Relaxed structures from a DFT study of Ru(EtCp)2 adsorbed on Ge(100)-(2×1), with one H on each dimer atom

They can include metastable forms and reference structures, such as a clean host or a free molecule. Learned potentials proposed many of the starting structures, and made any amorphous part.

A slab (C14Ge56H42Ru), relaxed in r2SCAN+rVV10 with the first 32 atoms held:
113
Lattice="11.3135 0 0 0 11.3135 0 0 0 35" pbc="T T F"
H 3.677 0.849 5.007
H 9.331 0.846 5
H 4.808 1.98 5.007
H 10.467 1.982 5
H 0.846 3.674 5
H 6.505 3.677 5.007
H 1.982 4.811 5
H 7.637 4.808 5.007
H 3.674 6.503 5
H 9.334 6.505 5.007
H 4.811 7.639 5
H 10.465 7.637 5.007
H 0.849 9.334 5.007
H 6.503 9.331 5
H 1.98 10.465 5.007
H 7.639 10.467 5
Ge 2.828 0 5.937
Ge 8.485 0 5.937
Ge 0 2.828 5.937
Ge 5.657 2.828 5.937
Ge 2.828 5.657 5.937
Ge 8.485 5.657 5.937
Ge 0 8.485 5.937
Ge 5.657 8.485 5.937
Ge 1.414 1.414 7.352
Ge 7.071 1.414 7.352
Ge 4.243 4.243 7.352
Ge 9.899 4.243 7.352
Ge 1.414 7.071 7.352
Ge 7.071 7.071 7.352
Ge 4.243 9.899 7.352
Ge 9.899 9.899 7.352
Ge 11.291 0.023 8.759
Ge 8.509 2.805 8.755
Ge 2.806 2.851 8.758
Ge 0.022 5.634 8.756
Ge 5.635 5.679 8.76
Ge 2.849 8.465 8.757
Ge 8.462 8.506 8.759
Ge 5.679 11.291 8.756
Ge 4.244 1.414 10.08
Ge 7.074 4.24 10.081
Ge 9.899 7.067 10.082
Ge 1.414 9.9 10.085
Ge 9.898 1.417 10.255
Ge 1.414 4.246 10.254
Ge 4.24 7.074 10.254
Ge 7.067 9.899 10.253
Ge 2.833 0.001 11.444
Ge 5.66 2.826 11.44
Ge 8.488 5.65 11.445
Ge -0.001 8.482 11.442
Ge 8.48 0.001 11.71
Ge -0.001 2.834 11.714
Ge 2.826 5.662 11.715
Ge 5.652 8.487 11.716
Ge 1.499 1.337 12.993
Ge 6.986 1.495 13.004
Ge 4.33 4.162 12.99
Ge 9.817 4.325 13.014
Ge 7.151 6.983 12.992
Ge 1.328 7.158 13.009
Ge 9.978 9.817 12.99
Ge 4.156 9.985 13.012
Ge 0.52 10.795 14.244
Ge 5.121 0.537 14.27
Ge 3.361 2.31 14.253
Ge 7.954 3.351 14.267
Ge 6.19 5.121 14.259
Ge 10.777 6.196 14.271
Ge 9.004 7.957 14.251
Ge 2.283 9.029 14.268
H 5.497 0.162 15.716
H 2.987 2.728 15.683
H 8.328 2.951 15.704
H 5.807 5.503 15.7
H 11.161 5.827 15.714
H 8.587 8.342 15.678
H 2.65 8.659 15.717
H 0.109 11.202 15.666
H 0.381 2.256 15.954
H 8.922 11.006 16.065
H 10.795 9.2 16.681
H 1.874 0.069 17.031
C 0.245 2.389 17.017
H 9.949 3.944 17.117
C 8.911 11.131 17.139
H 7.343 1.389 17.444
H 3.001 1.304 17.536
C 10.635 3.288 17.631
C 10.653 9.267 17.764
C 2.112 0.747 17.858
C 8.073 0.715 17.868
H 9.138 7.712 17.88
C 0.981 1.71 18.047
H 10.795 7.115 18.04
C 9.728 10.406 18.068
Ru 10.157 1.245 18.242
H 0.329 9.459 18.191
C 10.122 7.935 18.297
H 3.211 10.503 18.886
C 10.783 3.17 19.045
C 2.456 11.258 19.107
C 8.363 0.554 19.257
C 0.488 2.202 19.3
H 10.021 7.964 19.384
C 9.384 10.876 19.378
H 1.572 10.755 19.504
H 10.225 3.716 19.79
H 2.853 0.59 19.893
H 7.895 1.089 20.069
H 0.828 1.891 20.275
H 9.816 10.524 20.303

A slab (C14Ge56H42Ru), relaxed in r2SCAN+rVV10 with the first 32 atoms held:
113
Lattice="11.3135 0 0 0 11.3135 0 0 0 35" pbc="T T F"
H 3.677 0.849 5.007
H 9.331 0.846 5
H 4.808 1.98 5.007
H 10.467 1.982 5
H 0.846 3.674 5
H 6.505 3.677 5.007
H 1.982 4.811 5
H 7.637 4.808 5.007
H 3.674 6.503 5
H 9.334 6.505 5.007
H 4.811 7.639 5
H 10.465 7.637 5.007
H 0.849 9.334 5.007
H 6.503 9.331 5
H 1.98 10.465 5.007
H 7.639 10.467 5
Ge 2.828 0 5.937
Ge 8.485 0 5.937
Ge 0 2.828 5.937
Ge 5.657 2.828 5.937
Ge 2.828 5.657 5.937
Ge 8.485 5.657 5.937
Ge 0 8.485 5.937
Ge 5.657 8.485 5.937
Ge 1.414 1.414 7.352
Ge 7.071 1.414 7.352
Ge 4.243 4.243 7.352
Ge 9.899 4.243 7.352
Ge 1.414 7.071 7.352
Ge 7.071 7.071 7.352
Ge 4.243 9.899 7.352
Ge 9.899 9.899 7.352
Ge 11.291 0.023 8.757
Ge 8.507 2.807 8.757
Ge 2.807 2.851 8.759
Ge 0.023 5.635 8.759
Ge 5.636 5.677 8.758
Ge 2.851 8.46 8.756
Ge 8.464 8.507 8.759
Ge 5.679 11.292 8.758
Ge 4.245 1.416 10.086
Ge 7.073 4.242 10.085
Ge 9.902 7.071 10.085
Ge 1.414 9.898 10.077
Ge 9.901 1.419 10.252
Ge 1.415 4.244 10.257
Ge 4.24 7.064 10.252
Ge 7.072 9.902 10.253
Ge 5.66 2.829 11.45
Ge 8.49 5.655 11.447
Ge 0.003 8.487 11.444
Ge 2.828 11.309 11.437
Ge 8.489 0.006 11.71
Ge 0.001 2.832 11.717
Ge 2.829 5.653 11.723
Ge 5.655 8.48 11.702
Ge 1.499 1.328 12.994
Ge 6.997 1.5 13.006
Ge 4.327 4.151 13.015
Ge 9.822 4.331 13.015
Ge 7.149 6.988 12.992
Ge 1.331 7.157 13.007
Ge 9.982 9.823 12.996
Ge 4.158 9.971 12.989
Ge 5.135 0.51 14.244
Ge 9.004 7.966 14.248
Ge 3.368 2.267 14.256
Ge 7.956 3.368 14.271
Ge 6.186 5.138 14.267
Ge 10.772 6.211 14.264
Ge 2.297 9.02 14.262
Ge 0.532 10.785 14.257
H 2.685 5.156 15.635
H 5.504 0.126 15.688
H 3.022 2.615 15.71
H 8.335 2.991 15.716
H 5.804 5.528 15.705
H 11.141 5.884 15.716
H 8.626 8.342 15.692
H 2.67 8.655 15.708
H 0.157 11.164 15.701
H 0.865 3.256 16.067
H 5.59 2.879 16.353
C 2.578 5.289 16.704
C 0.674 3.53 17.11
H 11.004 4.017 17.113
H 4.01 6.952 17.151
C 5.366 2.985 17.404
C 1.693 4.539 17.546
C 3.276 6.244 17.503
H 11.109 1.626 17.653
H 3.897 1.336 17.775
H 1.547 1.72 17.907
C 0.611 2.277 17.973
H 6.655 4.707 18.022
C 4.466 2.172 18.157
Ru 3.777 4.246 18.212
C 5.935 3.948 18.288
C 1.859 5.044 18.876
C 2.829 6.093 18.85
H 0.446 2.527 19.023
C 4.468 2.626 19.514
C 5.382 3.728 19.587
H 1.321 4.704 19.748
H 3.163 6.671 19.699
H 2.781 1.589 20.26
H 5.612 4.301 20.472
C 3.72 1.995 20.646
H 4.297 1.135 21.008
H 2.901 3.821 21.467
C 3.442 2.937 21.81
H 4.368 3.274 22.278
H 2.846 2.442 22.578

A slab (C14Ge56H42Ru), relaxed in r2SCAN+rVV10 with the first 32 atoms held:
113
Lattice="11.3135 0 0 0 11.3135 0 0 0 35" pbc="T T F"
H 3.677 0.849 5.007
H 9.331 0.846 5
H 4.808 1.98 5.007
H 10.467 1.982 5
H 0.846 3.674 5
H 6.505 3.677 5.007
H 1.982 4.811 5
H 7.637 4.808 5.007
H 3.674 6.503 5
H 9.334 6.505 5.007
H 4.811 7.639 5
H 10.465 7.637 5.007
H 0.849 9.334 5.007
H 6.503 9.331 5
H 1.98 10.465 5.007
H 7.639 10.467 5
Ge 2.828 0 5.937
Ge 8.485 0 5.937
Ge 0 2.828 5.937
Ge 5.657 2.828 5.937
Ge 2.828 5.657 5.937
Ge 8.485 5.657 5.937
Ge 0 8.485 5.937
Ge 5.657 8.485 5.937
Ge 1.414 1.414 7.352
Ge 7.071 1.414 7.352
Ge 4.243 4.243 7.352
Ge 9.899 4.243 7.352
Ge 1.414 7.071 7.352
Ge 7.071 7.071 7.352
Ge 4.243 9.899 7.352
Ge 9.899 9.899 7.352
Ge 11.29 0.023 8.757
Ge 8.507 2.807 8.758
Ge 2.807 2.85 8.758
Ge 0.021 5.635 8.759
Ge 5.635 5.679 8.758
Ge 2.852 8.463 8.757
Ge 8.463 8.508 8.759
Ge 5.68 11.29 8.758
Ge 4.244 1.413 10.083
Ge 7.072 4.243 10.084
Ge 9.898 7.072 10.085
Ge 1.415 9.899 10.079
Ge 9.898 1.415 10.254
Ge 1.414 4.243 10.253
Ge 4.244 7.072 10.254
Ge 7.071 9.899 10.257
Ge 2.826 0 11.442
Ge 5.66 2.825 11.445
Ge 8.482 5.659 11.447
Ge 0.005 8.485 11.441
Ge 8.485 0.001 11.716
Ge -0.001 2.829 11.712
Ge 2.829 5.657 11.711
Ge 5.657 8.485 11.717
Ge 1.496 1.332 12.999
Ge 6.987 1.495 13.01
Ge 4.326 4.159 12.996
Ge 9.816 4.327 13
Ge 7.154 6.991 13.011
Ge 1.334 7.154 13.001
Ge 9.987 9.816 12.996
Ge 4.157 9.984 13
Ge 5.119 0.531 14.265
Ge 3.359 2.298 14.255
Ge 7.957 3.362 14.264
Ge 6.184 5.121 14.262
Ge 10.783 6.19 14.257
Ge 9.023 7.958 14.258
Ge 2.296 9.017 14.263
Ge 0.534 10.784 14.26
H 5.488 0.137 15.704
H 2.982 2.678 15.698
H 8.345 2.995 15.706
H 5.787 5.481 15.704
H 11.16 5.813 15.701
H 8.648 8.358 15.692
H 2.67 8.637 15.706
H 8.447 11.119 15.676
H 0.161 11.169 15.701
H 5.548 8.807 15.753
C 5.68 8.719 16.823
C 8.424 11.141 16.757
H 7.234 7.124 17.003
H 6.877 1.385 17.204
H 9.963 9.616 17.332
C 6.574 7.826 17.486
C 7.594 0.663 17.563
H 4.235 10.221 17.646
C 9.222 10.343 17.634
C 4.986 9.465 17.823
Ru 7.119 9.886 17.98
H 8.081 5.684 18.738
C 7.883 0.38 18.932
H 9.06 7.135 18.938
C 6.447 8.011 18.899
C 8.895 10.681 18.987
C 5.461 9.032 19.1
C 8.368 6.462 19.449
H 7.413 0.851 19.782
C 7.149 7.221 19.96
H 9.705 9.063 20.097
H 5.127 9.403 20.058
C 9.558 10.14 20.216
H 8.902 5.979 20.268
H 10.563 10.573 20.291
H 6.437 6.508 20.395
H 7.438 7.889 20.776
H 7.762 10.073 21.427
C 8.793 10.425 21.502
H 8.762 0.181 21.715
H 9.263 9.931 22.354

A slab (C14Ge56H42Ru), relaxed in r2SCAN+rVV10 with the first 32 atoms held:
113
Lattice="11.3135 0 0 0 11.3135 0 0 0 35" pbc="T T F"
H 3.677 0.849 5.007
H 9.331 0.846 5
H 4.808 1.98 5.007
H 10.467 1.982 5
H 0.846 3.674 5
H 6.505 3.677 5.007
H 1.982 4.811 5
H 7.637 4.808 5.007
H 3.674 6.503 5
H 9.334 6.505 5.007
H 4.811 7.639 5
H 10.465 7.637 5.007
H 0.849 9.334 5.007
H 6.503 9.331 5
H 1.98 10.465 5.007
H 7.639 10.467 5
Ge 2.828 0 5.937
Ge 8.485 0 5.937
Ge 0 2.828 5.937
Ge 5.657 2.828 5.937
Ge 2.828 5.657 5.937
Ge 8.485 5.657 5.937
Ge 0 8.485 5.937
Ge 5.657 8.485 5.937
Ge 1.414 1.414 7.352
Ge 7.071 1.414 7.352
Ge 4.243 4.243 7.352
Ge 9.899 4.243 7.352
Ge 1.414 7.071 7.352
Ge 7.071 7.071 7.352
Ge 4.243 9.899 7.352
Ge 9.899 9.899 7.352
Ge 11.291 0.023 8.76
Ge 8.508 2.807 8.758
Ge 2.805 2.85 8.757
Ge 0.021 5.633 8.756
Ge 5.636 5.679 8.759
Ge 2.849 8.464 8.758
Ge 8.463 8.507 8.758
Ge 5.679 11.292 8.756
Ge 4.243 1.414 10.08
Ge 7.073 4.242 10.085
Ge 9.898 7.067 10.08
Ge 1.415 9.901 10.086
Ge 9.901 1.418 10.257
Ge 1.407 4.238 10.253
Ge 4.24 7.071 10.252
Ge 7.073 9.904 10.251
Ge 2.83 0.004 11.446
Ge 5.656 2.827 11.441
Ge 8.489 5.654 11.45
Ge 11.31 8.481 11.438
Ge 8.486 0.004 11.714
Ge 11.311 2.829 11.726
Ge 2.821 5.653 11.705
Ge 5.658 8.489 11.704
Ge 1.499 1.329 13.012
Ge 6.989 1.502 13.005
Ge 4.316 4.159 12.99
Ge 9.813 4.326 13.023
Ge 7.151 6.997 12.992
Ge 1.326 7.146 12.995
Ge 9.983 9.816 12.995
Ge 4.166 9.981 12.997
Ge 6.166 5.144 14.243
Ge 2.307 9.001 14.245
Ge 0.545 10.758 14.243
Ge 5.13 0.528 14.261
Ge 3.369 2.296 14.264
Ge 7.924 3.383 14.262
Ge 10.775 6.2 14.268
Ge 9.01 7.961 14.255
H 5.497 0.158 15.71
H 10.589 1.871 15.706
H 3.026 2.665 15.717
H 8.255 3.038 15.719
H 5.789 5.517 15.688
H 11.146 5.855 15.719
H 8.631 8.33 15.7
H 2.676 8.631 15.693
H 0.192 11.127 15.686
H 8.719 0.346 15.842
H 1.088 3.723 16.416
H 2.738 0.189 16.744
C 10.681 2.316 16.685
C 8.688 11.293 16.873
H 7.799 10.668 16.97
H 9.57 10.667 17.026
C 0.328 3.304 17.058
H 0.686 9.973 17.608
C 2.291 0.217 17.728
H 7.759 1.734 17.694
C 9.854 2.028 17.82
C 8.659 1.128 17.871
C 1.203 10.727 18.183
Ru 0.627 1.523 18.286
C 0.107 3.636 18.427
C 2.692 1.06 18.808
H 3.489 1.787 18.784
H 8.56 0.734 18.888
C 10.321 2.852 18.893
H 0.669 4.352 19.008
C 0.919 11.063 19.543
H 10.396 10.039 19.761
C 1.848 0.773 19.925
H 9.901 2.881 19.887
C 11.213 10.384 20.402
H 0.35 9.479 20.829
H 1.901 1.251 20.891
H 10.209 0.843 21.126
C 10.661 11.249 21.527
H 9.904 10.708 22.098
H 0.134 0.233 22.223

A slab (C14Ge56H42Ru), relaxed in r2SCAN+rVV10 with the first 32 atoms held:
113
Lattice="11.3135 0 0 0 11.3135 0 0 0 35" pbc="T T F"
H 3.677 0.849 5.007
H 9.331 0.846 5
H 4.808 1.98 5.007
H 10.467 1.982 5
H 0.846 3.674 5
H 6.505 3.677 5.007
H 1.982 4.811 5
H 7.637 4.808 5.007
H 3.674 6.503 5
H 9.334 6.505 5.007
H 4.811 7.639 5
H 10.465 7.637 5.007
H 0.849 9.334 5.007
H 6.503 9.331 5
H 1.98 10.465 5.007
H 7.639 10.467 5
Ge 2.828 0 5.937
Ge 8.485 0 5.937
Ge 0 2.828 5.937
Ge 5.657 2.828 5.937
Ge 2.828 5.657 5.937
Ge 8.485 5.657 5.937
Ge 0 8.485 5.937
Ge 5.657 8.485 5.937
Ge 1.414 1.414 7.352
Ge 7.071 1.414 7.352
Ge 4.243 4.243 7.352
Ge 9.899 4.243 7.352
Ge 1.414 7.071 7.352
Ge 7.071 7.071 7.352
Ge 4.243 9.899 7.352
Ge 9.899 9.899 7.352
Ge 11.289 0.024 8.76
Ge 2.806 2.847 8.758
Ge 8.509 2.805 8.761
Ge 0.022 5.631 8.757
Ge 5.634 5.679 8.754
Ge 2.849 8.464 8.757
Ge 8.466 8.508 8.759
Ge 5.681 11.293 8.757
Ge 4.247 1.416 10.085
Ge 7.069 4.243 10.079
Ge 9.9 7.066 10.083
Ge 1.415 9.902 10.084
Ge 4.242 7.07 10.247
Ge 9.901 1.415 10.264
Ge 1.399 4.226 10.253
Ge 7.086 9.916 10.252
Ge 2.829 0.005 11.446
Ge 5.663 2.83 11.447
Ge 8.484 5.65 11.443
Ge 0 8.483 11.441
Ge 8.483 0.023 11.74
Ge 11.296 2.828 11.743
Ge 2.817 5.642 11.688
Ge 5.669 8.497 11.684
Ge 1.496 1.317 13.027
Ge 7.009 1.562 13.042
Ge 4.308 4.159 12.981
Ge 9.754 4.303 13.036
Ge 7.151 7.004 12.973
Ge 1.334 7.131 12.979
Ge 10.001 9.822 13.013
Ge 4.184 9.981 12.977
Ge 5.144 0.528 14.246
Ge 6.143 5.173 14.224
Ge 10.779 6.176 14.24
Ge 9.018 7.952 14.247
Ge 2.349 8.967 14.219
Ge 3.372 2.292 14.265
Ge 0.596 10.717 14.272
Ge 7.91 3.402 14.455
H 9.241 1.027 14.841
H 11.06 3.002 15.222
H 5.659 5.682 15.598
H 5.498 0.123 15.692
H 3.01 2.682 15.714
H 11.163 5.824 15.694
H 8.635 8.318 15.698
H 2.728 8.588 15.664
C 9.661 1.359 15.78
H 0.319 10.991 15.755
C 10.65 2.365 15.995
H 7.296 2 16.261
H 8.356 5.805 16.679
Ru 8.533 2.848 16.773
C 9.443 0.788 17.068
C 0.016 2.064 17.255
H 6.146 4.379 17.256
H 8.778 11.268 17.257
C 8.294 4.984 17.378
H 5.422 1.629 17.647
H 0.887 2.59 17.619
C 7.12 4.24 17.697
C 10.611 1.111 17.908
C 9.35 4.521 18.225
H 10.368 4.879 18.209
H 4.652 2.954 18.523
C 5.236 2.039 18.641
C 7.468 3.25 18.67
C 8.852 3.47 19.005
H 10.956 10.722 19.106
C 10.858 0.493 19.239
H 4.625 1.326 19.195
H 1.668 0.887 19.357
C 6.544 2.305 19.373
H 7.074 1.365 19.552
H 9.421 2.88 19.708
H 9.963 0.615 19.865
C 0.77 1.034 19.96
H 0.675 2.105 20.154
H 6.328 2.724 20.364
H 0.917 0.529 20.915
